Relaxed crystal structures

CoPt2 (I41/amd), relaxed in r2SCAN:
{"group": "I4_1/amd", "origin": 2, "cell": {"a": 3.849, "c": 22.967}, "sites": [["Co", "8e", 0, 0.25, 0.2897], ["Pt", "8e", 0, 0.25, 0.1233], ["Pt", "8e", 0, 0.25, 0.79]]}

CoIr2 (P-3m1), relaxed in r2SCAN:
{"group": "P-3m1", "cell": {"a": 2.677, "c": 6.416}, "sites": [["Co", "1a", 0, 0, 0], ["Ir", "2d", "1/3", "2/3", 0.3224]]}

CoB2 (P21/m), relaxed in r2SCAN:
{"group": "P2_1/m", "cell": {"a": 3.733, "b": 2.676, "c": 4.625, "beta": 94.75}, "sites": [["Co", "2e", 0.1586, 0.25, 0.2137], ["B", "2e", 0.6473, 0.25, 0.0753], ["B", "2e", 0.6642, 0.25, 0.4554]]}

CoB2 (P21/m), no spin, relaxed in r2SCAN:
{"group": "P2_1/m", "cell": {"a": 3.719, "b": 2.702, "c": 4.594, "beta": 94.53}, "sites": [["Co", "2e", 0.1591, 0.25, 0.2148], ["B", "2e", 0.6481, 0.25, 0.0722], ["B", "2e", 0.6621, 0.25, 0.4559]]}

CoIr2 (P-3m1), relaxed in r2SCAN:
{"group": "P-3m1", "cell": {"a": 2.679, "c": 12.813}, "sites": [["Ir", "1a", 0, 0, 0], ["Co", "2d", "1/3", "2/3", 0.1628], ["Ir", "2d", "1/3", "2/3", 0.6758], ["Ir", "1b", 0, 0, 0.5]]}

CoIr2 (P63/mmc), relaxed in r2SCAN:
{"group": "P6_3/mmc", "cell": {"a": 2.691, "c": 25.539}, "sites": [["Ir", "2a", 0, 0, 0], ["Ir", "4f", "1/3", "2/3", 0.0875], ["Co", "4e", 0, 0, 0.1683], ["Ir", "2c", "1/3", "2/3", 0.25]]}

CoIr2 (R-3m), relaxed in r2SCAN:
{"group": "R-3m", "cell": {"a": 2.688, "c": 38.271}, "sites": [["Co", "6c", 0, 0, 0.3089], ["Ir", "6c", 0, 0, 0.4124], ["Ir", "6c", 0, 0, 0.1956]]}

CoPt2 (P-3m1), relaxed in r2SCAN:
{"group": "P-3m1", "cell": {"a": 2.715, "c": 13.253}, "sites": [["Pt", "1a", 0, 0, 0], ["Co", "2d", "1/3", "2/3", 0.1615], ["Pt", "2d", "1/3", "2/3", 0.6826], ["Pt", "1b", 0, 0, 0.5]]}

CoIr2 (P-6m2), relaxed in r2SCAN:
{"group": "P-6m2", "cell": {"a": 2.692, "c": 12.763}, "sites": [["Ir", "1a", 0, 0, 0], ["Ir", "2h", "1/3", "2/3", 0.1755], ["Co", "2g", 0, 0, 0.3366], ["Ir", "1d", "1/3", "2/3", 0.5]]}
